Relaxed structures from a DFT study of CH3C adsorbed on Ni(111)

They can include metastable forms and reference structures, such as a clean host or a free molecule. Learned potentials proposed many of the starting structures, and made any amorphous part.

A slab (C2H3Ni64, net moment 37.8 μB), relaxed in rev-vdW-DF2 with the first 32 atoms held:
69
Lattice="9.8909 0 0 -4.9455 8.5658 0 0 0 22.5" pbc="T T F"
Ni 0 0 6
Ni 2.473 0 6
Ni 4.946 0 6
Ni 7.418 0 6
Ni -1.236 2.141 6
Ni 1.236 2.141 6
Ni 3.709 2.141 6
Ni 6.182 2.141 6
Ni -2.473 4.283 6
Ni 0 4.283 6
Ni 2.473 4.283 6
Ni 4.946 4.283 6
Ni -3.709 6.424 6
Ni -1.236 6.424 6
Ni 1.236 6.424 6
Ni 3.709 6.424 6
Ni 0 1.428 8.019
Ni 2.473 1.428 8.019
Ni 4.946 1.428 8.019
Ni 7.418 1.428 8.019
Ni -1.236 3.569 8.019
Ni 1.236 3.569 8.019
Ni 3.709 3.569 8.019
Ni 6.182 3.569 8.019
Ni -2.473 5.71 8.019
Ni 0 5.71 8.019
Ni 2.473 5.71 8.019
Ni 4.946 5.71 8.019
Ni -3.709 7.852 8.019
Ni -1.236 7.852 8.019
Ni 1.236 7.852 8.019
Ni 3.709 7.852 8.019
Ni 1.242 0.71 10.033
Ni 3.718 0.712 10.037
Ni 6.186 0.711 10.013
Ni 8.655 0.71 10.037
Ni 4.952 2.848 10.037
Ni 7.42 2.847 10.037
Ni 0.003 2.851 10.029
Ni 2.479 2.852 10.028
Ni -1.232 4.994 10.033
Ni 1.241 4.996 10.029
Ni 3.715 4.994 10.033
Ni 6.187 4.99 10.033
Ni -2.465 7.137 10.033
Ni 0.008 7.14 10.037
Ni 2.476 7.14 10.037
Ni 4.949 7.136 10.032
Ni 1.242 2.137 12.029
Ni -1.206 2.151 12.024
Ni 3.691 2.152 12.024
Ni -2.467 4.282 12.032
Ni 0.006 4.28 12.029
Ni 2.479 4.28 12.029
Ni 4.952 4.281 12.033
Ni -3.703 6.42 12.031
Ni -1.232 6.42 12.032
Ni 1.244 6.393 12.024
Ni 3.72 6.421 12.032
Ni -4.937 8.558 12.032
Ni -2.468 8.561 12.033
Ni 6.19 2.151 12.105
Ni -0.004 8.554 12.105
Ni 2.487 8.557 12.106
C 6.185 0.712 13.266
C 6.183 0.713 14.752
H 7.091 1.202 15.142
H 5.305 1.256 15.141
H 1.205 8.248 15.142

A slab (C2H3Ni64, net moment 38 μB), relaxed in rev-vdW-DF2 with the first 32 atoms held:
69
Lattice="9.8909 0 0 -4.9455 8.5658 0 0 0 22.5" pbc="T T F"
Ni 0 0 6
Ni 2.473 0 6
Ni 4.946 0 6
Ni 7.418 0 6
Ni -1.236 2.141 6
Ni 1.236 2.141 6
Ni 3.709 2.141 6
Ni 6.182 2.141 6
Ni -2.473 4.283 6
Ni 0 4.283 6
Ni 2.473 4.283 6
Ni 4.946 4.283 6
Ni -3.709 6.424 6
Ni -1.236 6.424 6
Ni 1.236 6.424 6
Ni 3.709 6.424 6
Ni 0 1.428 8.019
Ni 2.473 1.428 8.019
Ni 4.946 1.428 8.019
Ni 7.418 1.428 8.019
Ni -1.236 3.569 8.019
Ni 1.236 3.569 8.019
Ni 3.709 3.569 8.019
Ni 6.182 3.569 8.019
Ni -2.473 5.71 8.019
Ni 0 5.71 8.019
Ni 2.473 5.71 8.019
Ni 4.946 5.71 8.019
Ni -3.709 7.852 8.019
Ni -1.236 7.852 8.019
Ni 1.236 7.852 8.019
Ni 3.709 7.852 8.019
Ni 1.245 0.709 10.037
Ni 3.714 0.709 10.033
Ni 6.183 0.708 10.035
Ni 8.659 0.712 10.031
Ni 2.476 2.849 10.03
Ni 4.952 2.849 10.031
Ni 0.004 2.852 10.031
Ni 7.423 2.853 10.032
Ni -1.231 4.998 10.035
Ni 1.239 4.994 10.03
Ni 3.715 4.994 10.032
Ni 6.191 4.995 10.031
Ni -2.467 7.137 10.033
Ni 0.004 7.136 10.033
Ni 2.476 7.138 10.03
Ni 4.953 7.138 10.03
Ni -1.231 2.138 12.031
Ni 1.241 2.135 12.028
Ni 6.187 2.134 12.027
Ni 3.715 2.168 12.027
Ni -2.463 4.282 12.027
Ni 0.004 4.282 12.027
Ni 2.478 4.278 12.03
Ni 4.954 4.278 12.03
Ni 1.27 6.405 12.027
Ni 3.716 6.422 12.03
Ni 6.161 6.406 12.027
Ni -4.937 8.565 12.028
Ni 2.476 8.562 12.027
Ni -1.231 6.416 12.116
Ni -2.466 8.563 12.115
Ni 0.011 8.565 12.116
C -1.225 7.846 13.286
C -1.221 7.844 14.772
H 3.81 0.307 15.162
H -0.372 7.257 15.16
H -2.153 7.404 15.163
